Relaxed point defects in Cu2ZnSiTe4 (I-4)

Each is one defect in a periodic cell, named by the atoms that it adds and removes. Nearby atoms may have rearranged, and its site needn't be the most stable one. Unless it was free, the lattice is the bulk crystal's, which may come from another functional.

Cu in place of one Te atom (Cu13Si6Te23Zn6, charge -2, atomic moments summing to 0.5 μB), loosely relaxed in r2SCAN+rVV10:
48
Lattice="2.9774 -8.9322 -5.905 2.9774 8.9322 -5.905 8.9322 -2.9774 5.905" pbc="T T T"
Cu 6.036 0.016 -11.627
Zn 7.019 0.35 -9.333
Cu 6.082 -2.776 -8.961
Cu 5.986 2.645 -8.838
Te 4.623 -4.255 -7.513
Te 7.497 -1.365 -7.384
Te 4.429 1.43 -7.256
Si 5.863 -5.892 -5.929
Cu 3.048 -2.976 -5.924
Cu 9.074 -2.946 -5.932
Si 5.953 -0.061 -5.838
Cu 2.97 3.032 -5.84
Cu 4.118 -6.868 -5.006
Te 7.54 -4.444 -4.557
Te 13.345 -4.498 -4.513
Te 10.464 -1.388 -4.453
Te 4.509 4.577 -4.488
Te 4.433 -1.474 -4.359
Te 7.485 1.455 -4.444
Cu 8.849 -5.963 -2.95
Zn 5.994 -3.094 -2.961
Zn 5.956 3.006 -2.968
Zn 11.862 -3.016 -2.944
Cu 2.993 0.037 -2.909
Cu 8.917 -0.015 -2.931
Te 7.452 -7.587 -1.579
Te 4.468 -4.694 -1.565
Te 4.446 1.538 -1.458
Te 10.414 1.468 -1.485
Te 7.575 4.519 -1.534
Te 10.554 -10.43 -1.387
Te 10.342 -4.536 -1.444
Te 7.442 -1.485 -1.434
Te 1.579 -1.418 -1.361
Si 9.005 -8.857 -0.057
Cu 6.072 -6.049 -0.061
Si 3.183 -2.955 -0.003
Si 8.933 -2.978 0.007
Si 8.886 2.926 -0.025
Cu 5.85 -0.059 0.059
Te 10.644 -7.584 1.494
Te 7.457 -4.468 1.463
Te 10.442 -1.515 1.487
Te 7.362 1.505 1.451
Te 4.342 -1.387 1.646
Cu 6.052 -2.859 2.894
Zn 9.09 -5.955 2.973
Zn 8.987 0.111 2.974

Cu in place of one Si atom (Cu13Si5Te24Zn6, charge -3), relaxed in r2SCAN+rVV10:
48
Lattice="2.9774 -8.9322 -5.905 2.9774 8.9322 -5.905 8.9322 -2.9774 5.905" pbc="T T T"
Cu 5.928 -0.002 -11.741
Cu 6.023 -2.996 -8.874
Cu 5.882 2.997 -8.872
Zn 8.883 -0.133 -8.832
Te 4.519 -4.426 -7.371
Te 7.375 -1.525 -7.36
Te 4.527 1.511 -7.363
Si 5.956 -5.973 -5.912
Cu 8.878 -2.986 -5.944
Cu 2.987 -2.94 -5.892
Cu 5.95 -0.009 -5.897
Si 11.864 0.001 -5.898
Cu 3.031 2.95 -5.933
Si 5.964 5.912 -5.901
Cu 8.931 2.938 -5.846
Te 10.336 -1.454 -4.478
Te 7.476 1.408 -4.45
Te 4.444 -7.39 -4.409
Te 7.443 -4.505 -4.434
Te 13.397 -4.514 -4.371
Te 4.427 -1.436 -4.45
Te 4.481 4.459 -4.439
Zn 5.83 -2.956 -2.987
Zn 6.085 2.93 -2.992
Cu 8.921 -5.949 -2.949
Zn 11.927 -2.834 -2.924
Cu 2.956 -0.068 -2.94
Cu 8.951 0.045 -2.949
Zn 11.914 2.964 -2.931
Te 7.46 -7.443 -1.49
Te 10.386 -4.463 -1.486
Te 7.506 -1.49 -1.505
Te 4.418 1.47 -1.504
Te 10.378 -10.443 -1.446
Te 4.42 -4.541 -1.445
Te 1.506 -1.473 -1.398
Te 10.399 1.456 -1.414
Te 7.493 4.509 -1.433
Cu 5.989 0.012 -0.051
Si 8.946 -2.97 -0.002
Si 8.958 3.004 -0.011
Te 10.424 -7.457 1.41
Te 4.524 -1.526 1.409
Te 7.431 -4.428 1.459
Te 10.472 -1.529 1.468
Te 7.426 1.545 1.452
Cu 5.958 -2.971 2.944
Zn 8.955 0.001 2.954

Cu in place of one Si atom (Cu13Si5Te24Zn6, charge -2, atomic moments summing to 0.8 μB), relaxed in r2SCAN+rVV10:
48
Lattice="2.9774 -8.9322 -5.905 2.9774 8.9322 -5.905 8.9322 -2.9774 5.905" pbc="T T T"
Cu 5.931 -0.002 -11.748
Cu 6.007 -3.002 -8.885
Cu 5.891 2.994 -8.883
Zn 8.892 -0.113 -8.839
Te 4.516 -4.43 -7.37
Te 7.358 -1.517 -7.385
Te 4.547 1.504 -7.38
Si 5.96 -5.97 -5.915
Cu 2.98 -2.951 -5.895
Cu 8.868 -2.97 -5.937
Cu 5.953 -0.012 -5.88
Si 11.871 -0.001 -5.902
Cu 3.035 2.947 -5.93
Cu 8.939 2.945 -5.859
Si 5.966 5.921 -5.897
Te 4.419 -1.444 -4.457
Te 10.336 -1.447 -4.469
Te 7.485 1.424 -4.459
Te 4.446 -7.389 -4.421
Te 7.437 -4.492 -4.431
Te 13.4 -4.514 -4.387
Te 4.483 4.458 -4.438
Cu 8.92 -5.944 -2.955
Zn 5.829 -2.95 -2.967
Zn 6.082 2.933 -2.978
Zn 11.924 -2.859 -2.921
Cu 2.961 -0.067 -2.935
Cu 8.943 0.043 -2.944
Zn 11.923 2.97 -2.927
Te 7.465 -7.438 -1.49
Te 10.383 -4.468 -1.483
Te 7.501 -1.486 -1.499
Te 4.423 1.469 -1.503
Te 10.378 -10.448 -1.446
Te 4.417 -4.539 -1.443
Te 1.511 -1.471 -1.399
Te 10.4 1.455 -1.425
Te 7.488 4.518 -1.431
Si 8.943 -2.973 0.001
Cu 5.98 0.007 -0.046
Si 8.945 2.994 0.004
Te 10.425 -7.462 1.417
Te 4.524 -1.527 1.423
Te 7.433 -4.431 1.461
Te 10.48 -1.536 1.464
Te 7.418 1.533 1.458
Cu 5.961 -2.976 2.945
Zn 8.955 -0.007 2.958

Zn in place of one Te atom (Cu12Si6Te23Zn7, charge -2), relaxed in r2SCAN+rVV10:
48
Lattice="2.9774 -8.9322 -5.905 2.9774 8.9322 -5.905 8.9322 -2.9774 5.905" pbc="T T T"
Zn 7.869 -0.335 -9.633
Cu 6.098 -2.845 -8.875
Cu 5.583 2.863 -8.796
Te 4.612 -4.301 -7.385
Te 7.485 -1.428 -7.271
Te 4.383 1.396 -7.212
Cu 3.051 -2.93 -5.867
Cu 9.177 -2.879 -5.944
Si 5.998 -5.853 -5.845
Si 5.957 -0.033 -5.804
Cu 2.984 3.056 -5.79
Cu 3.282 -8.689 -5.479
Te 7.721 -4.416 -4.572
Te 4.543 4.614 -4.491
Te 13.432 -4.458 -4.428
Te 10.472 -1.36 -4.372
Te 7.481 1.479 -4.411
Zn 4.564 -6.894 -4.267
Te 4.458 -1.466 -4.292
Zn 6.038 -3.179 -3.03
Zn 5.944 3.057 -2.961
Cu 8.885 -5.99 -2.905
Zn 11.849 -3.049 -2.918
Cu 2.966 0.041 -2.868
Cu 8.871 -0.004 -2.866
Te 4.753 -5.204 -2.017
Te 7.506 -7.658 -1.56
Te 7.621 4.518 -1.503
Te 10.326 -4.526 -1.395
Te 7.38 -1.508 -1.418
Te 4.458 1.55 -1.445
Te 10.399 1.478 -1.433
Te 1.53 -1.352 -1.295
Te 10.615 -10.444 -1.238
Si 3.298 -3.024 -0.187
Si 9.013 -8.864 0.01
Cu 6.122 -6.143 -0.049
Si 8.912 -2.951 0.032
Si 8.956 2.977 0.046
Cu 5.866 0.009 0.095
Te 7.334 -4.388 1.435
Te 10.467 -7.386 1.521
Te 10.435 -1.506 1.512
Te 7.434 1.521 1.509
Te 4.327 -1.374 1.633
Cu 6.064 -2.774 3.009
Zn 8.926 -5.783 3.055
Zn 8.996 0.072 3.061

Zn in place of one Te atom (Cu12Si6Te23Zn7, charge -4), loosely relaxed in r2SCAN+rVV10:
48
Lattice="2.9774 -8.9322 -5.905 2.9774 8.9322 -5.905 8.9322 -2.9774 5.905" pbc="T T T"
Zn 8.185 -0.152 -9.529
Cu 5.949 -3.002 -8.905
Cu 5.647 2.85 -8.849
Te 4.537 -4.418 -7.368
Te 7.42 -1.556 -7.415
Te 4.399 1.388 -7.285
Cu 9.138 -2.841 -6.012
Cu 3 -2.985 -5.855
Si 5.979 -0.083 -5.911
Si 5.939 -5.903 -5.774
Cu 2.976 2.992 -5.846
Cu 3.483 -8.746 -5.388
Te 7.629 -4.321 -4.623
Te 13.439 -4.48 -4.452
Te 10.499 -1.369 -4.465
Te 7.503 1.439 -4.486
Te 4.514 4.519 -4.475
Te 4.449 -1.463 -4.372
Zn 4.563 -6.842 -4.139
Cu 8.743 -5.957 -3.027
Zn 5.998 -3.119 -2.999
Zn 11.803 -3.054 -2.967
Zn 5.988 2.963 -2.96
Cu 3.001 0.02 -2.88
Cu 8.925 -0.032 -2.946
Te 6.873 -7.412 -2.125
Te 4.348 -4.695 -1.706
Te 10.287 -4.616 -1.46
Te 7.599 4.468 -1.484
Te 7.449 -1.507 -1.442
Te 4.478 1.517 -1.428
Te 10.399 1.453 -1.45
Te 1.599 -1.418 -1.301
Te 10.674 -10.565 -1.178
Si 8.889 -8.757 -0.292
Cu 5.947 -6.03 -0.19
Si 3.239 -2.997 -0.008
Si 8.912 -3.029 0.001
Cu 5.92 -0.029 0.067
Si 8.955 2.931 0.067
Te 7.349 -4.492 1.381
Te 10.417 -7.449 1.499
Te 10.427 -1.561 1.482
Te 7.402 1.498 1.539
Te 4.525 -1.426 1.697
Zn 9.005 -5.876 3.007
Cu 6.18 -2.922 3.074
Zn 8.919 -0.065 3.076

Zn in place of one Te atom (Cu12Si6Te23Zn7, charge -1, atomic moments summing to 0.5 μB), relaxed in r2SCAN+rVV10:
48
Lattice="2.9774 -8.9322 -5.905 2.9774 8.9322 -5.905 8.9322 -2.9774 5.905" pbc="T T T"
Cu 6.154 -0.001 -11.562
Zn 7.715 -0.441 -9.728
Cu 6.112 -2.839 -8.875
Cu 5.878 2.953 -8.781
Te 4.622 -4.309 -7.401
Te 7.519 -1.419 -7.288
Te 4.5 1.463 -7.3
Cu 3.062 -2.93 -5.894
Cu 9.086 -2.937 -5.876
Si 5.937 -5.877 -5.83
Si 5.988 -0.007 -5.85
Cu 3.014 2.994 -5.846
Zn 4.331 -7.046 -4.529
Te 7.592 -4.438 -4.463
Te 4.519 4.543 -4.452
Te 13.398 -4.515 -4.435
Te 4.476 -1.427 -4.361
Te 10.479 -1.39 -4.395
Te 7.525 1.471 -4.438
Cu 8.885 -5.96 -2.868
Zn 6.042 -3.01 -2.948
Zn 11.899 -3.004 -2.91
Cu 8.925 -0.003 -2.904
Cu 3.032 0.051 -2.885
Zn 6 2.989 -2.938
Te 7.477 -7.612 -1.559
Te 4.517 -4.612 -1.529
Te 7.578 4.506 -1.458
Te 10.364 -4.493 -1.405
Te 1.62 -1.463 -1.399
Te 7.458 -1.436 -1.377
Te 4.465 1.548 -1.41
Te 10.423 1.459 -1.442
Te 10.577 -10.44 -1.296
Cu 6.106 -6.034 -0.058
Si 8.999 -8.864 0.003
Si 3.155 -2.998 0.005
Si 8.953 -2.941 0.044
Si 8.935 2.932 0.033
Cu 5.882 0.006 0.109
Te 10.544 -7.446 1.489
Te 7.415 -4.395 1.476
Te 10.474 -1.504 1.522
Te 7.407 1.535 1.53
Te 4.35 -1.4 1.637
Zn 8.977 -5.908 2.989
Cu 6.054 -2.854 3.019
Zn 9.002 0.075 3.03

Zn in place of one Te atom (Cu12Si6Te23Zn7, charge -3, atomic moments summing to 0.6 μB), loosely relaxed in r2SCAN+rVV10:
48
Lattice="2.9774 -8.9322 -5.905 2.9774 8.9322 -5.905 8.9322 -2.9774 5.905" pbc="T T T"
Zn 8.152 -0.193 -9.49
Cu 5.973 -2.987 -8.904
Cu 5.711 2.868 -8.822
Te 4.537 -4.405 -7.398
Te 7.4 -1.549 -7.362
Te 4.416 1.384 -7.302
Cu 9.142 -2.851 -5.988
Cu 3.002 -2.976 -5.884
Si 5.968 -0.063 -5.886
Cu 2.976 2.982 -5.868
Si 5.949 -5.877 -5.811
Cu 3.451 -8.731 -5.365
Te 7.634 -4.336 -4.614
Te 13.441 -4.49 -4.454
Te 10.508 -1.357 -4.472
Te 7.498 1.43 -4.463
Te 4.508 4.513 -4.481
Te 4.441 -1.465 -4.379
Zn 4.62 -6.869 -4.158
Cu 8.739 -5.971 -3.012
Zn 6.014 -3.101 -3.008
Zn 11.815 -3.059 -2.983
Zn 5.986 2.964 -2.954
Cu 2.989 0.017 -2.893
Cu 8.93 -0.043 -2.941
Te 6.906 -7.431 -2.042
Te 4.407 -4.676 -1.643
Te 10.29 -4.599 -1.474
Te 10.397 1.461 -1.462
Te 7.59 4.467 -1.485
Te 7.443 -1.498 -1.434
Te 4.453 1.52 -1.43
Te 1.544 -1.379 -1.312
Te 10.652 -10.561 -1.202
Si 8.899 -8.766 -0.287
Cu 5.973 -6.031 -0.123
Si 3.141 -2.991 -0.059
Si 8.926 -3.016 -0.005
Cu 5.901 -0.03 0.073
Si 8.949 2.933 0.059
Te 7.387 -4.478 1.406
Te 10.466 -7.47 1.477
Te 10.431 -1.548 1.477
Te 7.395 1.501 1.531
Te 4.459 -1.495 1.624
Zn 9.022 -5.898 2.99
Cu 6.152 -2.922 3.051
Zn 8.915 -0.054 3.061

Zn in place of one Te atom (Cu12Si6Te23Zn7, charge +1, atomic moments summing to 0.7 μB), relaxed in r2SCAN+rVV10:
48
Lattice="2.9774 -8.9322 -5.905 2.9774 8.9322 -5.905 8.9322 -2.9774 5.905" pbc="T T T"
Cu 6.019 -2.939 -8.861
Zn 8.725 0.058 -8.857
Cu 5.912 2.941 -8.76
Te 4.54 -4.373 -7.405
Te 7.409 -1.53 -7.29
Te 4.515 1.461 -7.317
Si 5.879 -5.954 -5.891
Cu 3.022 -2.956 -5.916
Cu 9.004 -2.967 -5.876
Cu 3.008 2.979 -5.873
Si 5.978 -0.011 -5.833
Zn 4.374 -7.354 -4.483
Te 7.478 -4.504 -4.473
Te 13.411 -4.509 -4.376
Te 4.444 -1.444 -4.396
Te 10.428 -1.418 -4.407
Te 7.508 1.464 -4.419
Te 4.477 4.514 -4.426
Cu 8.927 -5.933 -2.969
Zn 6.015 -2.973 -2.962
Zn 11.879 -2.991 -2.902
Cu 8.958 0.022 -2.919
Cu 3.036 0.053 -2.927
Zn 5.995 2.991 -2.926
Te 7.486 -7.435 -1.501
Te 4.477 -4.504 -1.464
Te 10.445 1.48 -1.459
Te 7.542 4.525 -1.457
Te 10.481 -10.382 -1.404
Te 10.358 -4.504 -1.43
Te 1.619 -1.393 -1.381
Te 7.491 -1.437 -1.44
Te 4.443 1.523 -1.429
Si 8.95 -8.913 0.021
Cu 6.014 -5.963 0.015
Si 3.036 -2.977 0.046
Si 8.944 -2.951 0.014
Cu 5.946 0.013 0.013
Si 8.967 2.979 -0.008
Cu 11.84 5.873 0.007
Te 7.428 1.562 1.447
Te 10.565 -7.509 1.466
Te 7.444 -4.404 1.491
Te 10.472 -1.523 1.486
Te 4.462 -1.44 1.529
Zn 8.982 0.075 2.925
Zn 9.024 -5.906 2.995
Cu 6.018 -2.895 2.984

Si in place of one Te atom (Cu12Si7Te23Zn6, charge -1, atomic moments summing to 0.6 μB), relaxed in r2SCAN+rVV10:
48
Lattice="2.9774 -8.9322 -5.905 2.9774 8.9322 -5.905 8.9322 -2.9774 5.905" pbc="T T T"
Cu 5.961 -2.947 -8.856
Te 4.541 -4.432 -7.358
Te 7.442 -1.482 -7.388
Te 4.536 1.505 -7.367
Cu 2.986 -2.99 -5.908
Cu 8.933 -2.983 -5.907
Si 5.971 -0.028 -5.908
Cu 2.994 2.977 -5.901
Cu 3.091 -8.778 -5.819
Si 5.789 -6.082 -5.776
Si 4.361 -7.409 -4.508
Te 7.456 -4.538 -4.495
Te 13.459 -4.478 -4.485
Te 4.447 -1.455 -4.431
Te 10.407 -1.449 -4.446
Te 7.457 1.453 -4.433
Te 4.451 4.526 -4.449
Zn 5.75 -8.693 -3.084
Cu 3.091 -6.115 -3.064
Cu 8.911 -5.941 -2.958
Zn 5.99 -3.03 -2.973
Zn 11.939 -2.988 -2.958
Cu 2.985 0.001 -2.95
Cu 8.924 -0.007 -2.954
Zn 5.912 2.96 -2.917
Te 10.39 -10.455 -1.478
Te 7.484 -7.443 -1.48
Te 4.418 -4.535 -1.506
Te 10.385 -4.496 -1.467
Te 7.473 -1.474 -1.457
Te 10.381 1.461 -1.466
Te 7.497 4.49 -1.474
Te 1.526 -1.437 -1.436
Te 4.386 1.467 -1.42
Si 8.944 -8.936 -0.022
Cu 5.968 -5.965 -0.015
Si 3.007 -2.973 -0.014
Si 8.946 -2.974 -0.009
Cu 5.936 -0.016 0.011
Si 8.938 2.983 0.009
Te 10.501 -7.531 1.469
Te 7.423 -4.426 1.454
Te 4.434 -1.474 1.502
Te 10.447 -1.521 1.469
Te 7.412 1.536 1.46
Cu 5.945 -2.955 2.921
Zn 8.97 -5.961 2.965
Zn 8.949 0.044 2.985

Si in place of one Cu atom (Cu11Si7Te24Zn6, charge +3), relaxed in r2SCAN+rVV10:
48
Lattice="2.9774 -8.9322 -5.905 2.9774 8.9322 -5.905 8.9322 -2.9774 5.905" pbc="T T T"
Cu 5.937 -2.971 -8.858
Si 5.956 2.975 -8.853
Zn 8.997 -0.071 -8.748
Te 4.48 -4.431 -7.397
Te 7.395 -1.548 -7.356
Te 4.457 1.499 -7.359
Si 5.983 -5.859 -5.957
Cu 3.038 -2.963 -5.896
Cu 8.943 -3.002 -5.905
Cu 14.847 -2.976 -5.907
Si 11.905 -0.12 -5.948
Si 6.05 -0.009 -5.866
Cu 8.939 2.924 -5.912
Si 5.856 5.978 -5.84
Te 4.457 -7.441 -4.453
Te 13.428 -4.526 -4.457
Te 7.507 -4.527 -4.433
Te 4.433 -1.384 -4.448
Te 10.356 -1.445 -4.443
Te 7.475 1.48 -4.405
Te 4.418 4.482 -4.398
Zn 11.85 -3.04 -3.059
Zn 6.025 -2.917 -3.072
Cu 8.979 -5.96 -2.949
Cu 2.967 0.026 -2.945
Cu 8.903 -0.006 -2.944
Zn 5.953 2.981 -2.888
Zn 11.824 3.031 -2.858
Te 10.409 -10.475 -1.516
Te 4.464 -4.461 -1.456
Te 7.46 -1.466 -1.457
Te 1.526 -1.434 -1.456
Te 10.349 1.442 -1.459
Te 7.498 4.503 -1.461
Te 7.554 -7.421 -1.442
Te 10.403 -4.504 -1.442
Te 4.389 1.46 -1.428
Si 8.935 -2.976 -0.024
Cu 5.952 0.01 0.008
Cu 11.904 0.039 0.004
Si 8.917 2.973 -0.011
Te 7.407 -4.434 1.419
Te 4.498 -1.542 1.444
Te 10.467 -1.542 1.43
Te 7.413 1.532 1.446
Te 10.447 -7.449 1.451
Cu 5.956 -2.997 2.928
Zn 8.941 0.001 2.884

Zn in place of one Cu atom (Cu31Si16Te64Zn17, charge +1), relaxed in r2SCAN+rVV10:
128
Lattice="0 -11.9096 -11.8099 -11.9096 0 -11.8099 11.9096 0 -11.8099" pbc="T T T"
Te -1.444 -10.39 -30.966
Te -4.438 -10.468 -28.06
Te 1.516 -10.465 -28.057
Te -1.515 -7.402 -28.058
Zn -0.001 -8.935 -26.572
Zn 5.947 -8.935 -26.573
Cu 2.973 -5.959 -26.569
Te -7.476 -10.453 -25.081
Te -1.529 -10.447 -25.079
Te 4.42 -10.444 -25.078
Te -4.427 -7.421 -25.077
Te 1.532 -7.424 -25.078
Te -1.531 -4.505 -25.079
Si -2.977 -8.936 -23.622
Si 2.974 -8.935 -23.613
Si 8.909 -8.907 -23.582
Cu 0.001 -5.968 -23.626
Si 3 -3.004 -23.581
Te -4.488 -10.377 -22.155
Te 1.46 -10.38 -22.156
Te 7.397 -10.375 -22.152
Te -7.417 -7.488 -22.156
Te -1.464 -7.492 -22.159
Te 4.488 -7.484 -22.159
Te -4.491 -4.421 -22.154
Te 1.456 -4.433 -22.151
Te -10.397 -10.347 -22.104
Te -1.516 -1.559 -22.106
Cu -5.952 -8.934 -20.667
Cu -0.001 -8.934 -20.669
Cu 5.944 -8.922 -20.658
Zn -2.972 -5.962 -20.673
Zn 2.98 -5.961 -20.66
Zn 8.928 -5.95 -20.661
Cu 0.013 -2.988 -20.652
Cu 5.961 -2.986 -20.66
Zn 8.893 -11.866 -20.618
Cu 11.892 -8.917 -20.647
Zn 3.01 -0.041 -20.616
Te -7.394 -10.39 -19.164
Te -1.448 -10.396 -19.178
Te 4.506 -10.397 -19.176
Te -10.458 -7.464 -19.168
Te -4.508 -7.467 -19.177
Te 1.445 -7.472 -19.176
Te 7.402 -7.468 -19.171
Te -7.401 -4.443 -19.176
Te -1.451 -4.445 -19.169
Te 4.508 -4.443 -19.171
Te -4.516 -1.52 -19.164
Te 1.442 -1.522 -19.156
Si 5.952 -11.902 -17.711
Cu -8.932 -8.932 -17.714
Cu -2.976 -8.932 -17.726
Cu 2.983 -8.928 -17.727
Cu 8.927 -8.927 -17.713
Si -5.954 -5.956 -17.715
Si 0.01 -5.953 -17.716
Si 5.954 -5.956 -17.713
Si 11.9 -5.958 -17.715
Cu -2.976 -2.979 -17.715
Cu 2.985 -2.986 -17.712
Si -0.001 -0.002 -17.695
Si 5.957 -0.01 -17.711
Te -4.447 -10.457 -16.258
Te 1.521 -10.473 -16.267
Te -1.519 -7.391 -16.261
Te 4.439 -7.401 -16.253
Te -10.392 -4.519 -16.261
Te -4.44 -4.515 -16.25
Te 7.468 -4.51 -16.255
Te -7.464 -1.453 -16.258
Te -7.469 -7.397 -16.249
Te 1.515 -4.51 -16.249
Te -1.518 -1.446 -16.245
Te 4.437 -1.443 -16.249
Cu 2.99 -11.9 -14.775
Zn 0.041 -8.901 -14.816
Zn 5.96 -8.93 -14.773
Cu -2.974 -5.952 -14.759
Cu 8.923 -5.963 -14.767
Cu 2.984 -5.949 -14.765
Zn -5.946 -2.976 -14.766
Zn 0.001 -2.977 -14.763
Zn 5.95 -2.981 -14.773
Zn 11.864 -3.012 -14.812
Cu -2.979 -0.001 -14.755
Cu 2.975 -0.001 -14.757
Cu 8.917 -0.013 -14.778
Te -1.567 -10.389 -13.317
Te -4.42 -7.421 -13.273
Te 1.528 -7.408 -13.272
Te -7.489 -4.489 -13.274
Te -1.532 -4.487 -13.269
Te 4.428 -4.49 -13.267
Te -10.345 -1.522 -13.315
Te -4.423 -1.468 -13.266
Te 1.529 -1.465 -13.269
Te 7.476 -1.457 -13.273
Zn 0.001 -11.908 -11.814
Si 3.002 -8.913 -11.84
Cu -5.955 -5.956 -11.818
Cu 5.957 -5.955 -11.816
Cu 0 -5.946 -11.818
Si -2.976 -2.978 -11.804
Si 2.977 -2.977 -11.813
Si 8.908 -2.997 -11.839
Cu -5.943 -0.002 -11.813
Cu 0.001 -0.002 -11.816
Cu 5.943 -0.002 -11.816
Te -1.459 -7.477 -10.343
Te -4.491 -4.427 -10.348
Te 1.462 -4.421 -10.349
Te -7.404 -1.533 -10.341
Te -1.461 -1.533 -10.348
Te 4.488 -1.534 -10.348
Zn 2.974 -5.949 -8.863
Cu -0.001 -2.978 -8.86
Cu 5.95 -2.977 -8.858
Zn -2.974 -0.003 -8.864
Zn 2.976 0.001 -8.863
Te -1.445 -4.439 -7.366
Te -4.507 -1.513 -7.367
Te 1.448 -1.517 -7.37
Cu -2.984 -2.984 -5.919
Cu 2.977 -2.98 -5.916
Si 0 -0.003 -5.921
Te -1.524 -1.441 -4.457

Si in place of one Zn atom (Cu32Si17Te64Zn15, charge +2), relaxed in r2SCAN+rVV10:
128
Lattice="0 -11.9096 -11.8099 -11.9096 0 -11.8099 11.9096 0 -11.8099" pbc="T T T"
Te -1.448 -10.383 -30.997
Cu -2.977 -8.957 -29.516
Te -4.461 -10.46 -28.052
Te 1.52 -10.447 -28.037
Te -1.515 -7.413 -28.035
Cu -2.967 -11.906 -26.591
Si 0.003 -8.931 -26.579
Cu -2.988 -5.951 -26.548
Te 4.456 -10.453 -25.081
Te -7.497 -10.45 -25.071
Te -1.507 -10.437 -25.094
Te -4.452 -7.407 -25.08
Te 1.51 -7.421 -25.098
Te -1.535 -4.464 -25.085
Si 3.012 -9 -23.588
Si -3.01 -8.86 -23.586
Cu -0.028 -5.95 -23.64
Te -10.45 -10.377 -22.167
Te -4.484 -10.378 -22.168
Te 7.419 -10.37 -22.16
Te -7.416 -7.49 -22.16
Te 4.484 -7.482 -22.168
Te -4.496 -4.421 -22.153
Te 1.463 -4.439 -22.17
Te -1.46 -1.53 -22.158
Te 1.456 -10.383 -22.138
Te -1.454 -7.476 -22.14
Zn -8.933 -11.904 -20.695
Zn -2.97 -11.903 -20.657
Cu -5.962 -8.933 -20.661
Cu 5.965 -8.925 -20.661
Zn 2.969 -5.959 -20.655
Zn -2.985 -5.939 -20.655
Cu -5.953 -2.974 -20.663
Cu 0.002 -2.985 -20.671
Cu -0.002 -8.929 -20.649
Te -7.415 -10.398 -19.167
Te -1.449 -10.39 -19.167
Te 4.514 -10.389 -19.168
Te -10.456 -7.476 -19.188
Te -4.508 -7.468 -19.171
Te 1.448 -7.47 -19.166
Te 7.42 -7.462 -19.166
Te -7.403 -4.436 -19.176
Te -1.442 -4.438 -19.167
Te 4.52 -4.449 -19.177
Te -4.503 -1.514 -19.173
Te 1.457 -1.506 -19.17
Si -5.949 -11.898 -17.707
Si 0.007 -11.899 -17.711
Cu -8.924 -8.903 -17.708
Cu -2.975 -8.925 -17.717
Cu 2.979 -8.935 -17.716
Si -0.005 -5.96 -17.709
Si 5.953 -5.963 -17.706
Si -5.947 -5.94 -17.722
Cu -2.987 -2.988 -17.725
Cu 2.983 -2.988 -17.727
Si -5.956 -0.01 -17.718
Si -0.059 -0.032 -17.748
Te -4.43 -10.463 -16.25
Te -10.39 -4.481 -16.253
Te 1.521 -4.517 -16.261
Te 7.482 -4.507 -16.26
Te 4.432 -1.442 -16.258
Te 1.517 -10.46 -16.249
Te -7.444 -7.399 -16.244
Te -1.514 -7.4 -16.248
Te 4.432 -7.395 -16.247
Te -4.436 -4.511 -16.249
Te -1.515 -1.465 -16.249
Te -7.47 -1.441 -16.248
Cu -2.974 -11.905 -14.758
Cu 2.974 -11.906 -14.763
Zn -5.917 -8.921 -14.758
Zn 0.001 -8.931 -14.765
Zn 5.921 -8.938 -14.759
Cu -8.942 -5.952 -14.789
Cu -2.973 -5.954 -14.762
Cu 2.974 -5.953 -14.758
Zn -5.953 -2.977 -14.772
Zn 0.013 -3.005 -14.769
Zn 5.956 -2.977 -14.751
Cu 2.991 0.001 -14.739
Te -1.528 -10.444 -13.272
Te -4.41 -7.41 -13.26
Te 1.53 -7.417 -13.272
Te -7.491 -4.505 -13.267
Te -1.527 -4.494 -13.272
Te 4.419 -4.488 -13.271
Te -10.38 -1.458 -13.273
Te 1.538 -1.485 -13.274
Te 7.492 -1.462 -13.271
Te -4.416 -1.447 -13.267
Si -2.968 -8.936 -11.812
Si 2.972 -8.925 -11.812
Cu -5.944 -5.952 -11.812
Cu 0.009 -5.952 -11.821
Cu 5.939 -5.937 -11.804
Si -8.938 -2.977 -11.82
Si -2.968 -2.975 -11.819
Si 2.992 -2.98 -11.795
Si 8.921 -2.969 -11.796
Cu -5.963 0 -11.813
Cu 0.034 -0.001 -11.827
Cu 5.973 -0.014 -11.804
Te -1.455 -7.484 -10.358
Te -7.42 -1.543 -10.35
Te -1.462 -1.511 -10.359
Te -4.486 -4.41 -10.348
Te 1.462 -4.419 -10.348
Te 4.497 -1.528 -10.342
Cu 0.003 -8.93 -8.875
Zn -2.971 -5.959 -8.884
Zn 2.99 -5.944 -8.873
Cu -5.954 -2.977 -8.857
Cu 0.001 -2.965 -8.862
Zn 8.921 -0.006 -8.871
Zn 2.991 -0.007 -8.842
Te -1.452 -4.444 -7.36
Te -4.518 -1.503 -7.37
Te 1.445 -1.509 -7.36
Si 0.064 -5.919 -5.939
Cu -2.977 -2.963 -5.92
Cu 2.994 -2.96 -5.92
Te -1.522 -1.431 -4.453
Zn -0.012 -2.944 -2.963
Cu -0.003 0.001 -0.011
